Relaxed structures: P63/mmc Al5C3N(0001) on Pca21 Bi2MoO6(110)

10 cells of Al5C3N(0001) on 1 of Bi2MoO6(110), with [1-100] along [001]; the film is strained by +2.9% and −4.9% in the plane and +0.4% along its normal. The learned potential PET-MAD placed the film on the substrate, for up to three pairs of terminations. DFT then relaxed up to 6 Å on each side of the interface, with the rest of the substrate held and the rest of the film rigid, and the same atoms of each slab alone.

The interface (100 Al, 32 Bi, 60 C, 16 Mo, 20 N and 96 O atoms), relaxed in r2SCAN+rVV10:
324
Lattice="5.4732 0 0 0 17.0845 0 0 0 56" pbc="T T F"
O 0.697 9.064 7.227
O 3.95 1.252 7.568
O 3.897 10.589 7.734
Bi 2.597 7.65 7.818
Bi 2.861 15.904 7.887
O 0.594 2.971 8.037
O 0.784 16.944 8.274
Mo 5.38 1.454 8.535
O 1.363 6.086 8.462
Mo 5.331 9.983 8.491
O 4.263 14.313 8.525
O 1.613 14.321 8.616
O 3.959 6.139 8.685
Bi 2.696 4.416 9.198
O 0.618 11.402 9.287
Bi 2.899 12.709 9.393
O 1.978 8.911 9.484
O 4.657 8.853 9.736
O 3.302 16.394 9.927
O 1.846 1.679 9.955
Bi 0.114 15.009 10.063
O 4.658 1.554 10.201
Bi 5.405 6.489 10.282
O 4.232 4.694 11.009
O 1.545 4.79 10.981
Mo 2.803 0.761 11.072
O 3.235 7.248 11.127
Mo 2.844 9.025 11.104
O 4.356 13.387 11.065
O 3.429 10.749 11.177
O 1.617 13.361 11.151
Bi 0.113 11.794 11.913
O 1.579 17.007 12.034
Bi 5.464 3.138 12.087
O 3.255 2.133 12.192
O 1.462 9.11 12.192
O 4.285 16.804 12.553
Bi 2.745 5.552 12.712
O 0.512 6.678 12.798
O 4.203 8.818 12.824
Bi 2.813 14.094 12.911
O 0.602 14.977 13.428
O 1.545 3.982 13.67
O 1.613 12.45 13.74
O 4.35 12.475 13.666
O 4.282 3.95 13.766
Mo 0.102 8.211 13.76
Mo 0.102 16.736 13.754
O 0.512 1.454 13.921
Bi 2.755 2.344 14.494
O 0.602 9.807 14.569
O 2.032 7.604 14.697
Bi 2.813 10.823 14.694
O 2.032 16.649 14.867
O 4.769 7.452 15.15
Bi 0.076 13.278 15.323
O 4.769 16.496 15.32
O 3.339 14.294 15.448
Bi 0.018 4.673 15.522
O 3.249 5.562 16.096
O 4.282 3.034 16.346
O 1.545 3.067 16.25
Mo 2.839 7.365 16.263
O 4.35 11.651 16.276
Mo 2.839 15.89 16.257
O 1.613 11.626 16.351
O 3.339 9.124 16.589
Bi 0.076 10.007 17.106
O 3.249 0.339 17.218
O 1.467 15.283 17.192
Bi 0.018 1.394 17.303
O 1.467 7.279 17.374
O 4.203 15.068 17.828
Bi 2.755 3.869 17.9
O 0.512 4.924 17.984
O 4.203 7.063 18.01
Bi 2.813 12.34 18.096
O 0.602 13.223 18.614
O 1.545 2.228 18.856
Mo 0.102 6.457 18.946
O 1.613 10.696 18.926
O 4.35 10.721 18.851
Mo 0.102 14.982 18.94
O 4.282 2.196 18.952
O 0.512 16.785 19.107
Bi 2.755 0.59 19.68
O 0.602 8.053 19.754
O 2.032 5.85 19.883
Bi 2.813 9.069 19.879
O 2.032 14.895 20.053
O 4.769 5.697 20.335
Bi 0.076 11.524 20.509
O 4.769 14.742 20.505
O 3.339 12.54 20.634
Bi 0.018 2.919 20.708
O 3.249 3.808 21.282
O 1.545 1.313 21.436
Mo 2.839 5.611 21.448
Mo 2.839 14.135 21.442
O 4.282 1.28 21.532
O 1.613 9.872 21.537
O 4.35 9.897 21.462
O 3.339 7.37 21.774
Bi 0.081 8.248 22.248
O 1.421 13.552 22.368
O 3.193 15.726 22.433
Bi 5.403 16.725 22.537
O 1.535 5.519 22.632
O 4.155 13.348 22.915
Bi 2.712 2.094 23.088
O 0.573 3.144 23.082
O 4.3 5.349 23.236
Bi 2.863 10.602 23.194
O 0.609 11.492 23.727
O 4.399 9.017 23.997
Mo 0.103 13.226 23.996
O 1.501 0.507 24.133
O 1.646 8.98 24.076
Mo 0.072 4.523 24.16
O 0.509 15.052 24.239
O 4.292 0.37 24.393
Bi 2.584 15.832 24.827
Bi 2.95 7.434 25.059
O 0.764 5.868 25.214
O 1.936 3.376 25.26
O 4.572 3.613 25.315
O 1.857 13.209 25.383
O 4.561 13.016 25.519
Bi 0.249 9.734 25.67
O 3.283 10.71 25.818
Bi 0.027 0.904 26.117
O 4.454 8.144 26.485
Mo 2.868 12.285 26.517
O 1.617 8.136 26.631
O 1.391 16.433 26.566
Mo 2.836 3.944 26.686
O 3.51 5.604 26.727
Bi 0.234 6.641 27.335
Bi 0.074 14.718 27.509
O 4.331 16.483 27.482
O 3.716 2.716 27.652
O 1.606 11.711 27.688
O 1.452 4.231 27.784
O 3.71 13.316 27.821
Al 4.068 16.599 29.389
Al 4.031 2.805 29.543
Al 1.333 11.423 29.533
Al 1.303 4.462 29.642
Al 3.98 13.054 29.647
Al 1.353 1.126 29.847
Al 4.046 9.686 29.768
Al 3.991 6.215 29.907
Al 1.372 8.013 29.901
C 4.953 14.831 29.9
C 4.921 1.146 30.027
C 4.867 4.517 30.045
C 4.904 7.944 29.992
C 4.918 11.383 30.001
C 2.093 6.233 30.073
C 2.166 9.722 30.082
Al 1.449 14.805 30.086
C 2.248 16.53 30.084
C 2.178 2.817 30.156
C 2.153 13.069 30.213
Al 5.005 11.404 31.932
Al 4.926 14.831 31.933
Al 4.953 1.135 31.958
Al 2.241 2.848 32.037
Al 4.962 4.481 31.972
Al 2.161 6.215 32.012
Al 4.943 7.969 31.987
Al 2.22 9.74 31.995
Al 2.28 16.578 32.011
Al 2.238 13.025 32.076
C 1.294 1.131 33.01
C 4.036 2.834 33.021
C 1.276 4.545 33.019
C 4.005 6.259 32.967
C 1.267 7.963 32.985
C 4.029 9.671 32.982
C 1.291 11.374 33.035
C 4.054 13.11 32.985
C 1.282 14.821 32.958
C 4.05 16.504 32.986
Al 3.107 1.149 34.003
Al 0.358 2.831 34.003
Al 3.095 4.556 33.998
Al 0.329 6.249 33.994
Al 3.073 7.962 33.983
Al 0.351 9.677 33.994
Al 3.121 11.357 34
Al 0.344 13.105 33.996
Al 3.101 14.815 33.984
Al 0.37 16.508 33.987
C 3.123 1.132 35.91
C 0.386 2.841 35.91
C 3.123 4.549 35.91
C 0.386 6.258 35.91
C 3.123 7.966 35.91
C 0.386 9.675 35.91
C 3.123 11.383 35.91
C 0.386 13.091 35.91
C 3.123 14.8 35.91
C 0.386 16.508 35.91
Al 1.231 1.132 36.207
Al 3.968 2.841 36.207
Al 1.231 4.549 36.207
Al 3.968 6.258 36.207
Al 1.231 7.966 36.207
Al 3.968 9.675 36.207
Al 1.231 11.383 36.207
Al 3.968 13.092 36.207
Al 1.231 14.8 36.207
Al 3.968 16.509 36.207
N 1.228 1.133 38.208
Al 3.116 1.133 38.207
Al 0.379 2.841 38.207
N 3.965 2.841 38.208
N 1.228 4.55 38.208
Al 3.116 4.55 38.207
Al 0.379 6.258 38.207
N 3.965 6.258 38.208
N 1.228 7.967 38.208
Al 3.116 7.967 38.207
Al 0.379 9.675 38.207
N 3.965 9.675 38.208
N 1.228 11.383 38.208
Al 3.116 11.384 38.207
Al 0.379 13.092 38.207
N 3.965 13.092 38.208
N 1.228 14.8 38.208
Al 3.116 14.8 38.207
Al 0.379 16.509 38.207
N 3.965 16.509 38.208
Al 1.229 1.131 40.207
Al 3.966 2.84 40.207
Al 1.229 4.548 40.207
Al 3.966 6.256 40.207
Al 1.229 7.965 40.207
Al 3.966 9.673 40.207
Al 1.229 11.382 40.207
Al 3.966 13.09 40.207
Al 1.229 14.799 40.207
Al 3.966 16.507 40.207
C 3.121 1.131 40.505
C 0.384 2.839 40.505
C 3.121 4.548 40.505
C 0.384 6.256 40.505
C 3.121 7.965 40.505
C 0.384 9.673 40.505
C 3.121 11.382 40.505
C 0.384 13.09 40.505
C 3.121 14.799 40.505
C 0.384 16.507 40.505
Al 3.089 1.131 42.423
Al 0.352 2.84 42.423
Al 3.089 4.548 42.423
Al 0.352 6.257 42.423
Al 3.089 7.965 42.423
Al 0.352 9.674 42.423
Al 3.089 11.382 42.423
Al 0.352 13.091 42.423
Al 3.089 14.799 42.423
Al 0.352 16.508 42.423
C 1.284 1.13 43.42
C 4.02 2.839 43.42
C 1.284 4.547 43.42
C 4.02 6.256 43.42
C 1.284 7.964 43.42
C 4.02 9.673 43.42
C 1.284 11.381 43.42
C 4.02 13.089 43.42
C 1.284 14.798 43.42
C 4.02 16.506 43.42
Al 4.956 1.129 44.416
Al 2.22 2.838 44.416
Al 4.956 4.546 44.416
Al 2.22 6.255 44.416
Al 4.956 7.963 44.416
Al 2.22 9.672 44.416
Al 4.956 11.38 44.416
Al 2.22 13.089 44.416
Al 4.956 14.797 44.416
Al 2.22 16.506 44.416
C 4.935 1.127 46.325
C 2.199 2.836 46.325
C 4.935 4.544 46.325
C 2.199 6.252 46.325
C 4.935 7.961 46.325
C 2.199 9.669 46.325
C 4.935 11.378 46.325
C 2.199 13.086 46.325
C 4.935 14.795 46.325
C 2.199 16.503 46.325
Al 1.356 1.127 46.652
Al 4.093 2.836 46.652
Al 1.356 4.544 46.652
Al 4.093 6.253 46.652
Al 1.356 7.961 46.652
Al 4.093 9.67 46.652
Al 1.356 11.378 46.652
Al 4.093 13.086 46.652
Al 1.356 14.795 46.652
Al 4.093 16.503 46.652
Al 4.947 1.129 48.55
Al 2.21 2.838 48.55
Al 4.947 4.546 48.55
Al 2.21 6.254 48.55
Al 4.947 7.963 48.55
Al 2.21 9.671 48.55
Al 4.947 11.38 48.55
Al 2.21 13.088 48.55
Al 4.947 14.797 48.55
Al 2.21 16.505 48.55
N 1.353 1.129 48.688
N 4.09 2.838 48.688
N 1.353 4.546 48.688
N 4.09 6.254 48.688
N 1.353 7.963 48.688
N 4.09 9.671 48.688
N 1.353 11.38 48.688
N 4.09 13.088 48.688
N 1.353 14.797 48.688
N 4.09 16.505 48.688

The strained slab of P63/mmc Al5C3N(0001) alone (100 Al, 60 C and 20 N atoms), relaxed in r2SCAN+rVV10:
180
Lattice="5.4732 0 0 0 17.0845 0 0 0 32" pbc="T T F"
Al 1.341 1.157 6.572
Al 4.078 2.865 6.572
Al 1.341 4.574 6.572
Al 4.078 6.282 6.572
Al 1.341 7.99 6.572
Al 4.078 9.699 6.572
Al 1.342 11.408 6.572
Al 4.078 13.116 6.572
Al 1.341 14.824 6.572
Al 4.078 16.533 6.572
C 4.928 1.157 6.812
C 2.191 2.865 6.812
C 4.928 4.574 6.812
C 2.191 6.282 6.812
C 4.927 7.991 6.812
C 2.191 9.699 6.812
C 4.928 11.407 6.812
C 2.191 13.116 6.812
C 4.927 14.824 6.812
C 2.191 16.533 6.812
Al 4.967 1.158 8.747
Al 2.23 2.866 8.747
Al 4.967 4.574 8.747
Al 2.23 6.283 8.747
Al 4.967 7.991 8.747
Al 2.23 9.7 8.747
Al 4.967 11.408 8.747
Al 2.23 13.117 8.747
Al 4.967 14.825 8.747
Al 2.23 16.534 8.747
C 1.296 1.158 9.752
C 4.032 2.866 9.752
C 1.296 4.575 9.752
C 4.032 6.283 9.752
C 1.296 7.992 9.752
C 4.032 9.7 9.752
C 1.296 11.409 9.752
C 4.032 13.117 9.752
C 1.295 14.825 9.752
C 4.032 16.534 9.752
Al 3.097 1.158 10.752
Al 0.36 2.867 10.752
Al 3.097 4.575 10.752
Al 0.36 6.284 10.752
Al 3.097 7.992 10.752
Al 0.36 9.701 10.752
Al 3.097 11.409 10.752
Al 0.36 13.117 10.752
Al 3.097 14.826 10.752
Al 0.36 16.535 10.752
C 3.122 1.16 12.667
C 0.386 2.868 12.667
C 3.122 4.577 12.667
C 0.386 6.285 12.667
C 3.122 7.993 12.667
C 0.386 9.702 12.667
C 3.122 11.41 12.667
C 0.386 13.119 12.667
C 3.122 14.827 12.667
C 0.386 16.536 12.667
Al 1.231 1.16 12.964
Al 3.967 2.868 12.964
Al 1.231 4.577 12.964
Al 3.967 6.285 12.964
Al 1.231 7.994 12.964
Al 3.967 9.702 12.964
Al 1.231 11.41 12.964
Al 3.967 13.119 12.964
Al 1.231 14.827 12.964
Al 3.967 16.536 12.964
N 1.228 1.16 14.965
Al 3.115 1.16 14.964
Al 0.379 2.869 14.964
N 3.964 2.869 14.965
N 1.228 4.577 14.965
Al 3.115 4.577 14.964
Al 0.379 6.286 14.964
N 3.964 6.285 14.965
N 1.228 7.994 14.965
Al 3.115 7.994 14.964
Al 0.379 9.703 14.964
N 3.964 9.702 14.965
N 1.228 11.411 14.965
Al 3.115 11.411 14.964
Al 0.379 13.119 14.964
N 3.964 13.119 14.965
N 1.228 14.828 14.965
Al 3.115 14.828 14.964
Al 0.379 16.536 14.964
N 3.964 16.536 14.965
Al 1.229 1.159 16.964
Al 3.965 2.867 16.964
Al 1.229 4.575 16.964
Al 3.965 6.284 16.964
Al 1.229 7.992 16.964
Al 3.965 9.701 16.964
Al 1.229 11.409 16.964
Al 3.965 13.118 16.964
Al 1.229 14.826 16.964
Al 3.965 16.535 16.964
C 3.12 1.158 17.262
C 0.384 2.867 17.262
C 3.12 4.575 17.262
C 0.384 6.284 17.262
C 3.12 7.992 17.262
C 0.384 9.7 17.262
C 3.12 11.409 17.262
C 0.384 13.117 17.262
C 3.12 14.826 17.262
C 0.384 16.534 17.262
Al 3.088 1.159 19.18
Al 0.352 2.867 19.18
Al 3.088 4.576 19.18
Al 0.352 6.284 19.18
Al 3.088 7.992 19.18
Al 0.352 9.701 19.18
Al 3.088 11.409 19.18
Al 0.352 13.118 19.18
Al 3.088 14.826 19.18
Al 0.352 16.535 19.18
C 1.283 1.158 20.177
C 4.02 2.866 20.177
C 1.283 4.574 20.177
C 4.02 6.283 20.177
C 1.283 7.991 20.177
C 4.02 9.7 20.177
C 1.283 11.408 20.177
C 4.02 13.117 20.177
C 1.283 14.825 20.177
C 4.02 16.534 20.177
Al 4.956 1.157 21.174
Al 2.219 2.865 21.174
Al 4.956 4.574 21.174
Al 2.219 6.282 21.174
Al 4.956 7.991 21.174
Al 2.219 9.699 21.174
Al 4.956 11.408 21.174
Al 2.219 13.116 21.174
Al 4.956 14.824 21.174
Al 2.219 16.533 21.174
C 4.935 1.154 23.082
C 2.198 2.863 23.082
C 4.935 4.571 23.082
C 2.198 6.28 23.082
C 4.935 7.988 23.082
C 2.198 9.697 23.082
C 4.935 11.405 23.082
C 2.198 13.114 23.082
C 4.935 14.822 23.082
C 2.198 16.53 23.082
Al 1.355 1.155 23.409
Al 4.092 2.863 23.409
Al 1.355 4.572 23.409
Al 4.092 6.28 23.409
Al 1.355 7.989 23.409
Al 4.092 9.697 23.409
Al 1.355 11.405 23.409
Al 4.092 13.114 23.409
Al 1.355 14.822 23.409
Al 4.092 16.531 23.409
Al 4.946 1.156 25.307
Al 2.209 2.865 25.307
Al 4.946 4.573 25.307
Al 2.209 6.282 25.307
Al 4.946 7.99 25.307
Al 2.209 9.699 25.307
Al 4.946 11.407 25.307
Al 2.209 13.116 25.307
Al 4.946 14.824 25.307
Al 2.209 16.532 25.307
N 1.353 1.156 25.445
N 4.089 2.865 25.445
N 1.353 4.573 25.445
N 4.089 6.282 25.445
N 1.353 7.99 25.445
N 4.089 9.699 25.445
N 1.353 11.407 25.445
N 4.089 13.116 25.445
N 1.353 14.824 25.445
N 4.089 16.532 25.445

The interface (100 Al, 32 Bi, 60 C, 16 Mo, 20 N and 96 O atoms), relaxed in r2SCAN+rVV10:
324
Lattice="5.4732 0 0 0 17.0845 0 0 0 56" pbc="T T F"
O 1.805 2.873 7.136
O 1.333 10.657 7.408
O 4.07 1.402 7.644
Bi 0.335 16.858 7.744
Bi 0.067 8.243 7.94
O 3.534 12.231 8.054
Mo 2.729 2.27 8.434
O 3.454 9.214 8.466
O 1.478 6.676 8.6
Mo 2.614 10.861 8.559
O 1.589 15.297 8.648
O 4.325 6.662 8.702
O 4.453 15.603 8.709
O 1.447 1.08 9.174
O 3.134 3.727 9.377
Bi 0.144 13.782 9.377
Bi 0.145 5.052 9.482
O 0.622 8.838 9.918
Bi 2.816 7.371 10.119
O 1.664 11.3 10.059
O 4.088 1.37 10.262
O 4.311 10.909 10.32
Bi 2.829 15.921 10.364
O 0.656 3.071 11.096
O 1.565 5.706 11.108
O 1.555 14.162 11.133
O 4.313 14.228 11.086
O 0.536 16.68 11.08
O 4.324 5.653 11.204
Mo 0.134 10.173 11.205
Mo 0.053 1.351 11.262
Bi 2.773 4.098 11.949
O 2.004 9.34 12.191
Bi 2.791 12.569 12.168
O 0.561 11.595 12.266
O 2.045 1.321 12.353
O 4.746 9.188 12.416
Bi 0.076 15.032 12.801
O 4.786 1.287 12.871
O 3.339 16.048 12.926
Bi 0.018 6.427 13
O 3.249 7.316 13.573
Mo 2.839 0.559 13.734
O 1.545 4.821 13.728
Mo 2.839 9.119 13.74
O 4.282 4.788 13.824
O 1.613 13.38 13.829
O 4.35 13.405 13.754
O 3.339 10.878 14.066
Bi 0.076 11.761 14.584
O 3.249 2.093 14.696
O 1.467 17.037 14.67
Bi 0.018 3.148 14.78
O 1.467 9.033 14.852
O 4.203 16.822 15.306
Bi 2.755 5.623 15.377
O 0.512 6.678 15.462
O 4.203 8.818 15.488
Bi 2.813 14.094 15.574
O 0.602 14.977 16.091
O 1.545 3.982 16.334
O 4.35 12.475 16.329
O 4.282 3.95 16.43
Mo 0.102 8.211 16.423
O 1.613 12.45 16.404
Mo 0.102 16.736 16.417
O 0.512 1.454 16.584
Bi 2.755 2.344 17.158
O 0.602 9.807 17.232
O 2.032 7.604 17.36
Bi 2.813 10.823 17.357
O 2.032 16.649 17.53
O 4.769 7.452 17.813
Bi 0.076 13.278 17.986
O 4.769 16.496 17.983
O 3.339 14.294 18.111
Bi 0.018 4.673 18.186
O 3.249 5.562 18.759
O 1.545 3.067 18.914
Mo 2.839 7.365 18.926
O 4.35 11.651 18.94
Mo 2.839 15.89 18.92
O 4.282 3.034 19.009
O 1.613 11.626 19.014
O 3.339 9.124 19.252
Bi 0.076 10.007 19.769
O 3.249 0.339 19.882
O 1.467 15.283 19.856
Bi 0.018 1.394 19.966
O 1.467 7.279 20.037
O 4.203 15.068 20.491
Bi 2.755 3.869 20.563
O 0.512 4.924 20.647
O 4.203 7.063 20.673
Bi 2.813 12.34 20.76
O 0.602 13.223 21.277
O 1.545 2.228 21.519
O 4.35 10.721 21.515
O 4.282 2.196 21.615
Mo 0.102 6.457 21.609
O 1.613 10.696 21.589
Mo 0.102 14.982 21.603
O 0.512 16.785 21.77
Bi 2.758 0.579 22.3
O 0.644 8.035 22.437
O 1.974 5.716 22.604
Bi 2.764 9.082 22.553
O 4.739 5.707 22.989
O 4.687 14.743 23.146
O 1.927 14.883 23.055
Bi 0.044 11.552 23.165
O 3.337 12.5 23.171
Bi 0.071 2.923 23.305
O 1.617 1.365 24.08
O 3.398 3.875 24.118
Mo 2.871 5.633 24.122
O 4.336 1.3 24.176
Mo 2.921 13.963 24.188
O 3.287 7.427 24.319
O 1.596 9.865 24.299
O 4.314 9.968 24.263
Bi 0.001 8.235 25.031
O 1.726 13.162 25.231
Bi 0.16 16.8 25.154
O 1.584 5.574 25.351
O 4.608 12.704 25.422
O 3.501 15.26 25.401
Bi 2.942 2.021 25.773
O 0.481 3.154 25.825
O 4.426 5.74 25.857
Bi 2.834 10.389 26.01
O 1.669 0.432 26.578
O 4.327 0.438 26.727
Mo 5.471 4.589 26.73
O 4.159 8.816 26.699
Mo 0.081 13.348 26.798
O 0.745 15.016 26.832
O 1.484 8.758 26.909
Bi 2.93 16.025 27.433
Bi 2.794 7.222 27.499
O 1.035 12.174 27.75
O 4.318 3.887 27.88
O 1.146 5.358 27.898
O 4.205 13.622 27.934
Al 1.284 12.185 29.686
Al 4.066 3.676 29.757
Al 1.28 5.311 29.779
Al 4.041 13.834 29.799
Al 1.289 8.858 29.914
Al 1.317 1.962 29.968
C 2.188 7.104 30.049
Al 4.07 10.499 30.008
Al 4.108 0.28 30.068
Al 1.265 15.581 30.072
C 2.172 0.223 30.18
C 2.189 3.652 30.212
Al 4.146 7.063 30.186
C 2.174 10.52 30.191
C 2.137 13.883 30.206
C 4.841 15.593 30.245
C 4.911 1.983 30.268
C 4.913 5.354 30.325
C 4.911 8.796 30.294
C 4.914 12.179 30.296
Al 2.255 3.675 32.127
Al 2.182 7.084 32.12
Al 2.209 10.539 32.134
Al 2.226 13.85 32.131
Al 2.204 0.243 32.164
Al 4.952 2.001 32.177
Al 4.976 5.303 32.205
Al 4.956 8.83 32.212
Al 4.975 12.22 32.18
Al 4.901 15.576 32.18
C 4 7.087 33.139
C 1.265 15.618 33.147
C 3.999 0.239 33.168
C 1.285 1.948 33.169
C 4.025 3.658 33.203
C 1.304 5.388 33.158
C 1.289 8.779 33.151
C 4.011 10.497 33.185
C 1.291 12.198 33.188
C 4.01 13.904 33.188
Al 0.333 0.237 34.16
Al 3.08 1.948 34.17
Al 0.367 3.638 34.173
Al 3.083 5.38 34.167
Al 0.35 7.079 34.159
Al 3.072 8.791 34.164
Al 0.353 10.515 34.171
Al 3.091 12.2 34.174
Al 0.354 13.916 34.168
Al 3.062 15.61 34.167
C 0.375 0.243 36.084
C 3.112 1.952 36.084
C 0.375 3.66 36.084
C 3.112 5.369 36.084
C 0.375 7.077 36.084
C 3.112 8.785 36.084
C 0.375 10.494 36.084
C 3.112 12.202 36.084
C 0.375 13.911 36.084
C 3.112 15.619 36.084
Al 3.957 0.243 36.381
Al 1.22 1.952 36.381
Al 3.957 3.66 36.381
Al 1.22 5.369 36.381
Al 3.957 7.077 36.381
Al 1.22 8.786 36.381
Al 3.957 10.494 36.381
Al 1.22 12.202 36.381
Al 3.957 13.911 36.381
Al 1.22 15.619 36.381
Al 0.368 0.244 38.381
N 3.954 0.244 38.381
N 1.217 1.952 38.381
Al 3.105 1.952 38.381
Al 0.368 3.661 38.381
N 3.954 3.661 38.381
N 1.217 5.369 38.381
Al 3.105 5.369 38.381
Al 0.368 7.077 38.381
N 3.954 7.077 38.381
N 1.217 8.786 38.381
Al 3.105 8.786 38.381
Al 0.368 10.494 38.381
N 3.954 10.494 38.381
N 1.217 12.203 38.381
Al 3.105 12.203 38.381
Al 0.368 13.911 38.381
N 3.954 13.911 38.381
N 1.217 15.62 38.381
Al 3.105 15.62 38.381
Al 3.955 0.242 40.38
Al 1.218 1.95 40.38
Al 3.955 3.659 40.38
Al 1.218 5.367 40.38
Al 3.955 7.076 40.38
Al 1.218 8.784 40.38
Al 3.955 10.493 40.38
Al 1.218 12.201 40.38
Al 3.955 13.91 40.38
Al 1.218 15.618 40.38
C 0.373 0.242 40.678
C 3.11 1.95 40.678
C 0.373 3.659 40.678
C 3.11 5.367 40.678
C 0.373 7.075 40.678
C 3.11 8.784 40.678
C 0.373 10.492 40.678
C 3.11 12.201 40.678
C 0.373 13.909 40.678
C 3.11 15.618 40.678
Al 0.341 0.242 42.596
Al 3.078 1.951 42.596
Al 0.341 3.659 42.596
Al 3.078 5.368 42.596
Al 0.341 7.076 42.596
Al 3.078 8.784 42.596
Al 0.341 10.493 42.596
Al 3.078 12.201 42.596
Al 0.341 13.91 42.596
Al 3.078 15.618 42.596
C 4.01 0.241 43.594
C 1.273 1.95 43.594
C 4.01 3.658 43.594
C 1.273 5.367 43.594
C 4.01 7.075 43.594
C 1.273 8.783 43.594
C 4.01 10.492 43.594
C 1.273 12.2 43.594
C 4.01 13.909 43.594
C 1.273 15.617 43.594
Al 2.209 0.24 44.59
Al 4.946 1.949 44.59
Al 2.209 3.657 44.59
Al 4.946 5.366 44.59
Al 2.209 7.074 44.59
Al 4.946 8.783 44.59
Al 2.209 10.491 44.59
Al 4.946 12.199 44.59
Al 2.209 13.908 44.59
Al 4.946 15.616 44.59
C 2.188 0.238 46.498
C 4.924 1.946 46.498
C 2.188 3.655 46.498
C 4.924 5.363 46.498
C 2.188 7.072 46.498
C 4.924 8.78 46.498
C 2.188 10.489 46.498
C 4.924 12.197 46.498
C 2.188 13.905 46.498
C 4.924 15.614 46.498
Al 4.082 0.238 46.825
Al 1.345 1.947 46.825
Al 4.082 3.655 46.825
Al 1.345 5.364 46.825
Al 4.082 7.072 46.825
Al 1.345 8.78 46.825
Al 4.082 10.489 46.825
Al 1.345 12.197 46.825
Al 4.082 13.906 46.825
Al 1.345 15.614 46.825
Al 2.199 0.24 48.724
Al 4.936 1.948 48.724
Al 2.199 3.657 48.724
Al 4.936 5.365 48.724
Al 2.199 7.074 48.724
Al 4.936 8.782 48.724
Al 2.199 10.491 48.724
Al 4.936 12.199 48.724
Al 2.199 13.908 48.724
Al 4.936 15.616 48.724
N 4.079 0.24 48.862
N 1.343 1.948 48.862
N 4.079 3.657 48.862
N 1.343 5.365 48.862
N 4.079 7.074 48.862
N 1.343 8.782 48.862
N 4.079 10.491 48.862
N 1.343 12.199 48.862
N 4.079 13.907 48.862
N 1.343 15.616 48.862
